Relaxed structures from a DFT study of Cd on Nb's site at the coherent twin boundary on (112) in Nb (Im-3m)

They can include metastable forms and reference structures, such as a clean host or a free molecule. Learned potentials proposed many of the starting structures, and made any amorphous part.

A guest at one site (CdNb155), relaxed in r2SCAN with the slip held:
156
Lattice="0 -9.3442 0 8.5832 4.6721 0 0 0 35.1298" pbc="T T T"
Nb 0.497 -7.008 0.646
Nb 0.503 -2.336 0.65
Nb 3.362 -2.336 0.65
Nb 3.351 -7.008 0.655
Nb 6.217 -2.336 0.657
Nb 6.218 2.336 0.651
Nb 2.407 -4.673 1.992
Nb 5.269 -4.681 2
Nb 8.135 -4.677 1.992
Nb 2.407 0.001 1.992
Nb 5.269 0.009 2
Nb 8.135 0.005 1.992
Nb 1.459 -2.336 3.344
Nb 4.329 -2.336 3.34
Nb 7.163 -2.336 3.322
Nb 4.317 2.336 3.338
Nb 7.17 2.336 3.349
Nb 1.444 -7.008 3.356
Nb 0.488 -4.67 4.696
Nb 3.351 -4.684 4.706
Nb 6.218 -4.68 4.71
Nb 0.488 -0.002 4.696
Nb 3.351 0.012 4.706
Nb 6.218 0.008 4.71
Nb 2.415 -2.336 5.997
Nb 5.253 -2.336 6.04
Nb 8.08 -2.336 5.987
Nb 8.107 2.336 6.042
Nb 2.395 -7.008 6.072
Nb 5.221 2.336 6.053
Nb 1.464 -4.62 7.328
Nb 1.464 -0.052 7.328
Nb 4.305 -4.676 7.387
Nb 7.17 -4.674 7.374
Nb 4.305 0.003 7.387
Nb 7.17 0.002 7.374
Cd 0.578 -7.008 8.718
Nb 3.398 -2.336 8.737
Nb 6.228 -2.336 8.744
Nb 3.544 -7.008 8.798
Nb 0.617 -2.336 8.763
Nb 6.391 2.336 8.77
Nb 2.047 -4.691 10.109
Nb 4.894 -4.666 10.132
Nb 7.735 -4.645 10.139
Nb 2.047 0.019 10.109
Nb 4.894 -0.006 10.132
Nb 7.735 -0.027 10.139
Nb 2.894 -7.008 11.539
Nb 0.005 -2.336 11.506
Nb 2.86 -2.336 11.515
Nb 5.723 -2.336 11.512
Nb 5.735 2.336 11.508
Nb 8.58 -2.336 11.554
Nb 0.941 -4.683 12.825
Nb 3.808 -4.669 12.832
Nb 6.677 -4.667 12.838
Nb 0.941 0.011 12.825
Nb 3.808 -0.003 12.832
Nb 6.677 -0.005 12.838
Nb 1.927 -7.008 14.179
Nb 1.915 -2.336 14.174
Nb 4.777 -2.336 14.186
Nb 7.638 -2.336 14.225
Nb 4.804 2.336 14.184
Nb 7.649 2.336 14.179
Nb 0.025 -4.674 15.534
Nb 2.883 -4.673 15.527
Nb 5.744 -4.674 15.534
Nb 0.025 0.002 15.534
Nb 2.883 0.001 15.527
Nb 5.744 0.002 15.534
Nb 0.989 -7.008 16.888
Nb 3.845 -7.008 16.879
Nb 0.978 -2.336 16.88
Nb 3.835 -2.336 16.877
Nb 6.698 -2.336 16.884
Nb 6.699 2.336 16.882
Nb 1.931 -4.672 18.229
Nb 4.788 -4.673 18.232
Nb 7.651 -4.674 18.231
Nb 1.931 0 18.229
Nb 4.788 0.001 18.232
Nb 7.651 0.002 18.231
Nb 0.018 -7.008 19.576
Nb 2.876 -7.008 19.571
Nb 0.012 -2.336 19.573
Nb 2.878 -2.336 19.569
Nb 5.74 -2.336 19.572
Nb 5.736 2.336 19.577
Nb 0.972 -4.671 20.926
Nb 3.833 -4.671 20.925
Nb 6.695 -4.673 20.926
Nb 0.972 -0.001 20.926
Nb 3.833 -0.001 20.925
Nb 6.695 0 20.926
Nb 1.931 -7.008 22.28
Nb 1.93 -2.336 22.278
Nb 4.792 -2.336 22.277
Nb 7.653 -2.336 22.279
Nb 4.79 2.336 22.28
Nb 7.651 2.336 22.28
Nb 0.045 -4.672 23.62
Nb 2.905 -4.671 23.62
Nb 5.767 -4.671 23.62
Nb 0.045 0 23.62
Nb 2.905 -0.001 23.62
Nb 5.767 -0.001 23.62
Nb 0.99 -7.008 24.942
Nb 3.851 -7.008 24.943
Nb 0.989 -2.336 24.942
Nb 3.85 -2.336 24.943
Nb 6.711 -2.336 24.944
Nb 6.712 2.336 24.944
Nb 1.831 -4.672 26.324
Nb 4.692 -4.671 26.323
Nb 7.554 -4.672 26.323
Nb 1.831 0 26.324
Nb 4.692 -0.001 26.323
Nb 7.554 0 26.323
Nb 0.4 -7.008 27.685
Nb 3.262 -7.008 27.684
Nb 0.401 -2.336 27.685
Nb 3.262 -2.336 27.687
Nb 6.123 -2.336 27.685
Nb 6.122 2.336 27.685
Nb 2.417 -4.672 29.065
Nb 5.278 -4.671 29.065
Nb 8.139 -4.672 29.066
Nb 2.417 0 29.065
Nb 5.278 -0.001 29.065
Nb 8.139 0 29.066
Nb 1.472 -7.008 30.384
Nb 1.473 -2.336 30.388
Nb 4.333 -2.336 30.389
Nb 7.195 -2.336 30.39
Nb 4.335 2.336 30.386
Nb 7.195 2.336 30.387
Nb 0.497 -4.672 31.73
Nb 3.358 -4.672 31.731
Nb 6.219 -4.673 31.731
Nb 0.497 0 31.73
Nb 3.358 0 31.731
Nb 6.219 0.001 31.731
Nb 2.398 -7.008 33.079
Nb 2.404 -2.336 33.083
Nb 5.263 -2.336 33.083
Nb 8.12 -2.336 33.082
Nb 5.261 2.336 33.08
Nb 8.123 2.336 33.083
Nb 1.447 -4.673 34.434
Nb 4.306 -4.675 34.433
Nb 7.169 -4.675 34.435
Nb 1.447 0 34.434
Nb 4.306 0.003 34.433
Nb 7.169 0.003 34.435

A guest at one site (CdNb155), relaxed in r2SCAN with the slip held:
156
Lattice="0 -9.3442 0 8.5832 4.6721 0 0 0 35.1298" pbc="T T T"
Nb 0.498 -7 0.643
Nb 3.353 -7.007 0.64
Nb 0.498 -2.344 0.643
Nb 3.353 -2.337 0.64
Nb 6.211 -2.326 0.655
Nb 6.211 2.326 0.655
Nb 2.41 -4.672 1.982
Nb 5.271 -4.672 1.985
Nb 8.119 -4.672 1.961
Nb 2.417 0 2
Nb 5.284 0 1.988
Nb 8.125 0 2.002
Nb 1.451 -7 3.341
Nb 1.451 -2.344 3.341
Nb 4.313 -2.338 3.353
Nb 7.183 -2.335 3.366
Nb 4.313 2.338 3.353
Nb 7.183 2.335 3.366
Nb 0.476 0 4.581
Nb 0.498 -4.672 4.713
Nb 3.395 -4.672 4.67
Nb 6.239 -4.672 4.711
Nb 3.359 0 4.706
Nb 6.191 0 4.708
Nb 2.42 -6.936 6.001
Nb 2.42 -2.408 6.001
Nb 5.27 -2.35 6.061
Nb 8.127 -2.349 6.052
Nb 5.27 2.35 6.061
Nb 8.127 2.349 6.052
Cd 1.475 0 7.306
Nb 1.44 -4.672 7.374
Nb 4.28 -4.672 7.381
Nb 7.137 -4.672 7.415
Nb 4.382 0 7.367
Nb 7.203 0 7.377
Nb 0.59 -6.982 8.794
Nb 3.447 -7.008 8.763
Nb 0.59 -2.362 8.794
Nb 3.447 -2.336 8.763
Nb 6.31 -2.344 8.763
Nb 6.31 2.344 8.763
Nb 2.009 -4.672 10.129
Nb 4.869 -4.672 10.147
Nb 4.871 0 10.099
Nb 7.732 0 10.139
Nb 7.671 -4.672 10.206
Nb 1.967 0 10.18
Nb 2.839 -7.032 11.502
Nb 2.839 -2.312 11.502
Nb 5.699 -2.333 11.518
Nb 8.572 -2.336 11.51
Nb 5.699 2.333 11.518
Nb 8.572 2.336 11.51
Nb 0.937 -4.672 12.84
Nb 3.792 -4.672 12.837
Nb 0.943 0 12.846
Nb 3.816 0 12.831
Nb 6.665 0 12.839
Nb 6.644 -4.672 12.859
Nb 1.931 -7.011 14.18
Nb 1.931 -2.333 14.18
Nb 4.778 -2.332 14.181
Nb 7.644 -2.33 14.182
Nb 4.778 2.332 14.181
Nb 7.644 2.33 14.182
Nb 0.022 -4.672 15.536
Nb 2.883 -4.672 15.528
Nb 5.745 -4.672 15.522
Nb 0.027 0 15.529
Nb 2.888 0 15.536
Nb 5.744 0 15.531
Nb 0.984 -7.009 16.883
Nb 3.845 -7.008 16.886
Nb 0.984 -2.336 16.883
Nb 3.845 -2.336 16.886
Nb 6.706 -2.338 16.886
Nb 6.706 2.338 16.886
Nb 1.935 -4.672 18.226
Nb 4.799 -4.672 18.226
Nb 7.658 -4.672 18.23
Nb 1.934 0 18.23
Nb 4.797 0 18.231
Nb 7.658 0 18.229
Nb 0.027 -7.008 19.572
Nb 2.887 -7.007 19.571
Nb 0.027 -2.336 19.572
Nb 2.887 -2.338 19.571
Nb 5.748 -2.336 19.571
Nb 5.748 2.336 19.571
Nb 0.984 -4.672 20.925
Nb 3.845 -4.672 20.924
Nb 6.706 -4.672 20.923
Nb 0.985 0 20.926
Nb 3.846 0 20.926
Nb 6.707 0 20.925
Nb 1.942 -7.008 22.276
Nb 1.942 -2.336 22.276
Nb 4.803 -2.336 22.277
Nb 7.664 -2.336 22.277
Nb 4.803 2.336 22.277
Nb 7.664 2.336 22.277
Nb 0.056 -4.672 23.619
Nb 2.916 -4.672 23.617
Nb 5.778 -4.672 23.619
Nb 0.056 0 23.619
Nb 2.916 0 23.617
Nb 5.778 0 23.62
Nb 0.999 -7.008 24.943
Nb 3.861 -7.008 24.942
Nb 0.999 -2.337 24.943
Nb 3.861 -2.336 24.942
Nb 6.722 -2.337 24.943
Nb 6.722 2.337 24.943
Nb 1.839 -4.672 26.321
Nb 4.701 -4.672 26.32
Nb 7.562 -4.672 26.321
Nb 1.838 0 26.322
Nb 4.701 0 26.321
Nb 7.562 0 26.321
Nb 0.398 -7.009 27.683
Nb 3.258 -7.008 27.681
Nb 0.398 -2.335 27.683
Nb 3.258 -2.336 27.681
Nb 6.119 -2.337 27.681
Nb 6.119 2.337 27.681
Nb 2.414 -4.672 29.064
Nb 5.274 -4.672 29.067
Nb 8.134 -4.672 29.068
Nb 2.415 0 29.06
Nb 5.275 0 29.064
Nb 8.137 0 29.063
Nb 1.467 -7.008 30.385
Nb 1.467 -2.336 30.385
Nb 4.328 -2.336 30.386
Nb 7.188 -2.336 30.388
Nb 4.328 2.336 30.386
Nb 7.188 2.336 30.388
Nb 0.488 -4.672 31.729
Nb 3.355 -4.672 31.728
Nb 6.215 -4.672 31.731
Nb 0.489 0 31.727
Nb 3.352 0 31.722
Nb 6.21 0 31.725
Nb 2.396 -7.009 33.074
Nb 2.396 -2.336 33.074
Nb 5.256 -2.335 33.077
Nb 8.117 -2.335 33.083
Nb 5.256 2.335 33.077
Nb 8.117 2.335 33.083
Nb 1.442 -4.672 34.428
Nb 4.305 -4.672 34.431
Nb 1.447 0 34.43
Nb 4.298 0 34.44
Nb 7.157 0 34.434
Nb 7.165 -4.672 34.453

A guest at one site (CdNb155), relaxed in r2SCAN with the slip held:
156
Lattice="0 -9.3442 0 8.5832 4.6721 0 0 0 35.1298" pbc="T T T"
Nb 0.489 -7.008 0.618
Nb 3.357 -2.336 0.645
Nb 6.221 -2.336 0.646
Nb 6.234 2.336 0.637
Nb 3.364 -7.008 0.656
Nb 0.497 -2.336 0.651
Nb 2.404 -4.669 1.993
Nb 5.265 -4.674 2.002
Nb 8.142 -4.669 2.007
Nb 2.404 -0.003 1.993
Nb 5.265 0.002 2.002
Nb 8.142 -0.003 2.007
Nb 1.435 -7.008 3.279
Nb 4.337 -2.336 3.31
Nb 7.145 2.336 3.337
Nb 1.443 -2.336 3.36
Nb 7.181 -2.336 3.359
Nb 4.307 2.336 3.357
Nb 0.498 -4.687 4.708
Nb 6.231 -4.671 4.712
Nb 3.381 -4.616 4.667
Nb 3.381 -0.056 4.667
Nb 0.498 0.015 4.708
Nb 6.231 -0.001 4.712
Nb 5.314 2.336 6.043
Nb 8.143 2.336 6.037
Cd 2.392 -7.008 6.067
Nb 2.383 -2.336 6.052
Nb 5.202 -2.336 6.05
Nb 8.036 -2.336 6.068
Nb 4.273 -4.701 7.376
Nb 7.141 -4.67 7.375
Nb 1.408 -4.601 7.404
Nb 1.408 -0.071 7.404
Nb 4.273 0.029 7.376
Nb 7.141 -0.002 7.375
Nb 0.594 -7.008 8.745
Nb 3.51 -7.008 8.833
Nb 0.557 -2.336 8.805
Nb 3.457 -2.336 8.757
Nb 6.346 -2.336 8.769
Nb 6.305 2.336 8.76
Nb 2.027 -4.676 10.132
Nb 4.889 -4.662 10.117
Nb 7.757 -4.669 10.126
Nb 2.027 0.004 10.132
Nb 4.889 -0.01 10.117
Nb 7.757 -0.003 10.126
Nb 0.014 -7.008 11.504
Nb 2.879 -7.008 11.523
Nb 0.004 -2.336 11.534
Nb 2.862 -2.336 11.504
Nb 5.733 -2.336 11.502
Nb 5.729 2.336 11.513
Nb 0.955 -4.675 12.838
Nb 3.821 -4.672 12.833
Nb 6.679 -4.664 12.831
Nb 0.955 0.003 12.838
Nb 3.821 0 12.833
Nb 6.679 -0.008 12.831
Nb 1.938 -7.008 14.173
Nb 1.931 -2.336 14.177
Nb 4.792 -2.336 14.17
Nb 7.652 -2.336 14.173
Nb 4.798 2.336 14.178
Nb 7.651 2.336 14.175
Nb 0.025 -4.675 15.53
Nb 2.887 -4.672 15.531
Nb 5.747 -4.669 15.528
Nb 0.025 0.003 15.53
Nb 2.887 0 15.531
Nb 5.747 -0.003 15.528
Nb 0.98 -7.008 16.882
Nb 3.841 -7.008 16.882
Nb 0.981 -2.336 16.882
Nb 3.84 -2.336 16.881
Nb 6.701 -2.336 16.884
Nb 6.703 2.336 16.881
Nb 1.927 -4.672 18.226
Nb 4.788 -4.672 18.226
Nb 7.649 -4.672 18.225
Nb 1.927 0 18.226
Nb 4.788 0 18.226
Nb 7.649 0 18.225
Nb 0.013 -7.008 19.57
Nb 2.874 -7.008 19.57
Nb 0.013 -2.336 19.57
Nb 2.874 -2.336 19.573
Nb 5.735 -2.336 19.571
Nb 5.735 2.336 19.57
Nb 0.969 -4.672 20.924
Nb 3.831 -4.672 20.924
Nb 6.691 -4.672 20.923
Nb 0.969 0 20.924
Nb 3.831 0 20.924
Nb 6.691 0 20.923
Nb 1.926 -7.008 22.275
Nb 1.927 -2.336 22.277
Nb 4.789 -2.336 22.276
Nb 7.65 -2.336 22.276
Nb 4.788 2.336 22.276
Nb 7.649 2.336 22.276
Nb 0.04 -4.672 23.618
Nb 2.901 -4.672 23.619
Nb 5.763 -4.672 23.618
Nb 0.04 0 23.618
Nb 2.901 0 23.619
Nb 5.763 0 23.618
Nb 0.984 -7.008 24.941
Nb 3.845 -7.008 24.94
Nb 0.986 -2.336 24.941
Nb 3.847 -2.336 24.942
Nb 6.706 -2.336 24.941
Nb 6.707 2.336 24.942
Nb 1.83 -4.673 26.321
Nb 4.691 -4.671 26.322
Nb 7.553 -4.672 26.322
Nb 1.83 0.001 26.321
Nb 4.691 -0.001 26.322
Nb 7.553 0 26.322
Nb 0.401 -7.008 27.688
Nb 3.262 -7.008 27.679
Nb 0.403 -2.336 27.682
Nb 3.262 -2.336 27.684
Nb 6.125 -2.336 27.685
Nb 6.124 2.336 27.682
Nb 2.421 -4.672 29.063
Nb 5.282 -4.671 29.065
Nb 8.142 -4.673 29.065
Nb 2.421 0 29.063
Nb 5.282 -0.001 29.065
Nb 8.142 0.001 29.065
Nb 1.475 -7.008 30.386
Nb 1.474 -2.336 30.386
Nb 4.339 -2.336 30.387
Nb 7.201 -2.336 30.388
Nb 4.336 2.336 30.383
Nb 7.196 2.336 30.386
Nb 0.502 -4.671 31.728
Nb 3.364 -4.672 31.727
Nb 6.223 -4.674 31.727
Nb 0.502 -0.001 31.728
Nb 3.364 0 31.727
Nb 6.223 0.002 31.727
Nb 2.409 -7.008 33.083
Nb 2.409 -2.336 33.08
Nb 5.268 -2.336 33.079
Nb 8.126 -2.336 33.096
Nb 5.267 2.336 33.088
Nb 8.127 2.336 33.079
Nb 1.452 -4.669 34.433
Nb 4.308 -4.672 34.432
Nb 7.17 -4.679 34.442
Nb 1.452 -0.003 34.433
Nb 4.308 0 34.432
Nb 7.17 0.007 34.442

A guest at one site (CdNb155), relaxed in r2SCAN with the slip held:
156
Lattice="0 -9.3442 0 8.5832 4.6721 0 0 0 35.1298" pbc="T T T"
Nb 3.386 -6.946 0.614
Nb 3.386 -2.398 0.614
Nb 0.502 -7.021 0.656
Nb 0.502 -2.324 0.656
Nb 6.235 -2.338 0.662
Nb 6.235 2.338 0.662
Nb 2.411 -4.672 2.004
Nb 5.233 -4.672 2.012
Nb 8.053 -4.672 2.007
Cd 2.41 0 2.005
Nb 5.355 0 1.997
Nb 8.172 0 1.999
Nb 1.427 -6.949 3.397
Nb 1.427 -2.395 3.397
Nb 4.305 -2.319 3.355
Nb 7.163 -2.336 3.355
Nb 4.305 2.319 3.355
Nb 7.163 2.336 3.355
Nb 0.475 -4.672 4.748
Nb 3.367 -4.672 4.707
Nb 6.245 -4.672 4.73
Nb 0.5 0 4.706
Nb 6.216 0 4.713
Nb 3.378 0 4.783
Nb 5.241 -2.337 6.047
Nb 5.241 2.337 6.047
Nb 2.391 -7.007 6.059
Nb 2.391 -2.337 6.059
Nb 8.115 -2.336 6.057
Nb 8.115 2.336 6.057
Nb 1.44 -4.672 7.389
Nb 4.304 -4.672 7.379
Nb 7.15 -4.672 7.396
Nb 1.436 0 7.372
Nb 4.303 0 7.409
Nb 7.159 0 7.392
Nb 0.599 -7.009 8.77
Nb 3.456 -7.006 8.766
Nb 0.599 -2.335 8.77
Nb 3.456 -2.339 8.766
Nb 6.321 -2.341 8.759
Nb 6.321 2.341 8.759
Nb 2.024 -4.672 10.131
Nb 4.89 -4.672 10.123
Nb 7.752 -4.672 10.126
Nb 2.029 0 10.126
Nb 4.894 0 10.122
Nb 7.752 0 10.127
Nb 0.009 -7.01 11.508
Nb 2.87 -7.009 11.508
Nb 0.009 -2.334 11.508
Nb 2.87 -2.335 11.508
Nb 5.731 -2.339 11.508
Nb 5.731 2.339 11.508
Nb 0.952 -4.672 12.832
Nb 3.816 -4.672 12.831
Nb 6.675 -4.672 12.832
Nb 0.955 0 12.83
Nb 3.817 0 12.832
Nb 6.675 0 12.829
Nb 1.929 -7.008 14.173
Nb 1.929 -2.336 14.173
Nb 4.789 -2.337 14.173
Nb 7.65 -2.337 14.172
Nb 4.789 2.337 14.173
Nb 7.65 2.337 14.172
Nb 0.024 -4.672 15.525
Nb 2.885 -4.672 15.526
Nb 5.747 -4.672 15.526
Nb 0.026 0 15.525
Nb 2.886 0 15.526
Nb 5.746 0 15.524
Nb 0.98 -7.008 16.878
Nb 3.842 -7.008 16.878
Nb 0.98 -2.336 16.878
Nb 3.842 -2.336 16.878
Nb 6.703 -2.336 16.878
Nb 6.703 2.336 16.878
Nb 1.928 -4.672 18.222
Nb 4.79 -4.672 18.222
Nb 7.651 -4.672 18.223
Nb 1.928 0 18.223
Nb 4.789 0 18.223
Nb 7.649 0 18.222
Nb 0.014 -7.008 19.567
Nb 2.875 -7.008 19.567
Nb 0.014 -2.336 19.567
Nb 2.875 -2.336 19.567
Nb 5.737 -2.336 19.567
Nb 5.737 2.336 19.567
Nb 0.971 -4.672 20.919
Nb 3.832 -4.672 20.919
Nb 6.693 -4.672 20.919
Nb 0.97 0 20.921
Nb 3.832 0 20.92
Nb 6.694 0 20.919
Nb 1.928 -7.008 22.272
Nb 1.928 -2.336 22.272
Nb 4.789 -2.337 22.273
Nb 7.65 -2.336 22.273
Nb 4.789 2.337 22.273
Nb 7.65 2.336 22.273
Nb 0.043 -4.672 23.614
Nb 2.904 -4.672 23.615
Nb 5.764 -4.672 23.616
Nb 0.041 0 23.618
Nb 2.903 0 23.613
Nb 5.764 0 23.614
Nb 0.986 -7.008 24.937
Nb 3.848 -7.009 24.937
Nb 0.986 -2.336 24.937
Nb 3.848 -2.335 24.937
Nb 6.709 -2.337 24.938
Nb 6.709 2.337 24.938
Nb 1.828 -4.672 26.318
Nb 4.691 -4.672 26.319
Nb 7.556 -4.672 26.322
Nb 1.831 0 26.313
Nb 4.691 0 26.316
Nb 7.551 0 26.314
Nb 0.398 -7.005 27.678
Nb 3.259 -7.01 27.679
Nb 0.398 -2.339 27.678
Nb 3.259 -2.334 27.679
Nb 6.119 -2.333 27.677
Nb 6.119 2.333 27.677
Nb 2.42 -4.672 29.06
Nb 5.28 -4.672 29.058
Nb 8.137 -4.672 29.073
Nb 2.419 0 29.061
Nb 5.279 0 29.068
Nb 8.142 0 29.06
Nb 1.476 -7.005 30.382
Nb 1.476 -2.339 30.382
Nb 4.334 -2.335 30.382
Nb 7.195 -2.331 30.388
Nb 4.334 2.335 30.382
Nb 7.195 2.331 30.388
Nb 0.497 -4.672 31.728
Nb 3.358 -4.672 31.723
Nb 6.22 -4.672 31.724
Nb 0.486 0 31.7
Nb 3.364 0 31.734
Nb 6.23 0 31.715
Nb 2.395 -7.006 33.08
Nb 2.395 -2.338 33.08
Nb 5.259 -2.334 33.09
Nb 8.131 -2.337 33.093
Nb 5.259 2.334 33.09
Nb 8.131 2.337 33.093
Nb 1.439 -4.672 34.445
Nb 4.331 -4.672 34.402
Nb 7.173 -4.672 34.44
Nb 1.428 0 34.365
Nb 4.308 0 34.446
Nb 7.137 0 34.422

A guest at one site (CdNb155), relaxed in r2SCAN with the slip held:
156
Lattice="0 -9.3442 0 8.5832 4.6721 0 0 0 35.1298" pbc="T T T"
Nb 6.259 2.336 0.649
Cd 0.498 -7.008 0.657
Nb 3.44 -7.008 0.656
Nb 0.498 -2.336 0.657
Nb 3.32 -2.336 0.665
Nb 6.139 -2.336 0.658
Nb 2.404 -4.684 2
Nb 5.258 -4.674 1.999
Nb 8.106 -4.735 2.045
Nb 2.404 0.012 2
Nb 5.258 0.002 1.999
Nb 8.106 0.062 2.045
Nb 7.181 -2.336 3.346
Nb 1.47 -7.008 3.43
Nb 1.466 -2.336 3.355
Nb 4.345 -2.336 3.378
Nb 4.31 2.336 3.358
Nb 7.156 2.336 3.396
Nb 0.506 -4.67 4.718
Nb 3.354 -4.673 4.704
Nb 6.228 -4.672 4.709
Nb 0.506 -0.002 4.718
Nb 3.354 0.001 4.704
Nb 6.228 0 4.709
Nb 2.395 -7.008 6.085
Nb 2.389 -2.336 6.061
Nb 5.236 -2.336 6.069
Nb 8.102 -2.336 6.052
Nb 5.245 2.336 6.062
Nb 8.11 2.336 6.067
Nb 1.441 -4.67 7.387
Nb 4.306 -4.667 7.379
Nb 7.166 -4.674 7.387
Nb 1.441 -0.002 7.387
Nb 4.306 -0.005 7.379
Nb 7.166 0.002 7.387
Nb 0.594 -7.008 8.763
Nb 3.456 -7.008 8.753
Nb 0.594 -2.336 8.767
Nb 3.457 -2.336 8.765
Nb 6.318 -2.336 8.753
Nb 6.316 2.336 8.767
Nb 2.028 -4.672 10.13
Nb 4.89 -4.669 10.125
Nb 7.75 -4.67 10.128
Nb 2.028 0 10.13
Nb 4.89 -0.003 10.125
Nb 7.75 -0.002 10.128
Nb 0.012 -7.008 11.506
Nb 2.872 -7.008 11.505
Nb 0.007 -2.336 11.509
Nb 2.871 -2.336 11.508
Nb 5.731 -2.336 11.506
Nb 5.73 2.336 11.507
Nb 0.952 -4.673 12.83
Nb 3.813 -4.672 12.83
Nb 6.674 -4.671 12.83
Nb 0.952 0.001 12.83
Nb 3.813 0 12.83
Nb 6.674 -0.001 12.83
Nb 1.928 -7.008 14.172
Nb 1.928 -2.336 14.173
Nb 4.788 -2.336 14.173
Nb 7.65 -2.336 14.172
Nb 4.788 2.336 14.173
Nb 7.65 2.336 14.172
Nb 0.024 -4.672 15.525
Nb 2.885 -4.672 15.525
Nb 5.746 -4.672 15.524
Nb 0.024 0 15.525
Nb 2.885 0 15.525
Nb 5.746 0 15.524
Nb 0.981 -7.008 16.878
Nb 3.842 -7.008 16.878
Nb 0.98 -2.336 16.877
Nb 3.842 -2.336 16.878
Nb 6.703 -2.336 16.878
Nb 6.703 2.336 16.877
Nb 1.928 -4.672 18.222
Nb 4.79 -4.672 18.222
Nb 7.651 -4.672 18.222
Nb 1.928 0 18.222
Nb 4.79 0 18.222
Nb 7.651 0 18.222
Nb 0.015 -7.008 19.566
Nb 2.876 -7.008 19.566
Nb 0.015 -2.336 19.567
Nb 2.877 -2.336 19.567
Nb 5.737 -2.336 19.565
Nb 5.737 2.336 19.566
Nb 0.972 -4.672 20.919
Nb 3.834 -4.672 20.92
Nb 6.694 -4.672 20.919
Nb 0.972 0 20.919
Nb 3.834 0 20.92
Nb 6.694 0 20.919
Nb 1.929 -7.008 22.271
Nb 1.93 -2.336 22.272
Nb 4.791 -2.336 22.271
Nb 7.651 -2.336 22.271
Nb 4.791 2.336 22.271
Nb 7.651 2.336 22.271
Nb 0.044 -4.673 23.614
Nb 2.905 -4.673 23.614
Nb 5.766 -4.672 23.613
Nb 0.044 0.001 23.614
Nb 2.905 0.001 23.614
Nb 5.766 0 23.613
Nb 0.984 -7.008 24.938
Nb 3.848 -7.008 24.938
Nb 0.989 -2.336 24.935
Nb 3.849 -2.336 24.936
Nb 6.707 -2.336 24.938
Nb 6.708 2.336 24.936
Nb 1.829 -4.674 26.316
Nb 4.689 -4.675 26.318
Nb 7.551 -4.672 26.314
Nb 1.829 0.002 26.316
Nb 4.689 0.003 26.318
Nb 7.551 0 26.314
Nb 0.402 -7.008 27.68
Nb 3.261 -7.008 27.69
Nb 0.402 -2.336 27.677
Nb 3.263 -2.336 27.677
Nb 6.123 -2.336 27.691
Nb 6.122 2.336 27.678
Nb 2.413 -4.67 29.057
Nb 5.273 -4.677 29.065
Nb 8.138 -4.675 29.056
Nb 2.413 -0.002 29.057
Nb 5.273 0.005 29.065
Nb 8.138 0.002 29.056
Nb 1.478 -7.008 30.391
Nb 1.469 -2.336 30.376
Nb 4.334 -2.336 30.382
Nb 7.184 -2.336 30.359
Nb 4.343 2.336 30.374
Nb 7.19 2.336 30.383
Nb 0.49 -4.67 31.726
Nb 3.351 -4.672 31.735
Nb 6.225 -4.671 31.74
Nb 0.49 -0.002 31.726
Nb 3.351 0 31.735
Nb 6.225 -0.001 31.74
Nb 2.423 -2.336 33.048
Nb 8.109 -2.336 33.013
Nb 2.399 -7.008 33.098
Nb 5.269 -2.336 33.086
Nb 5.234 2.336 33.065
Nb 8.114 2.336 33.089
Nb 4.322 -4.671 34.444
Nb 7.175 -4.66 34.444
Nb 1.473 -4.61 34.399
Nb 1.473 -0.062 34.399
Nb 4.322 -0.002 34.444
Nb 7.175 -0.012 34.444
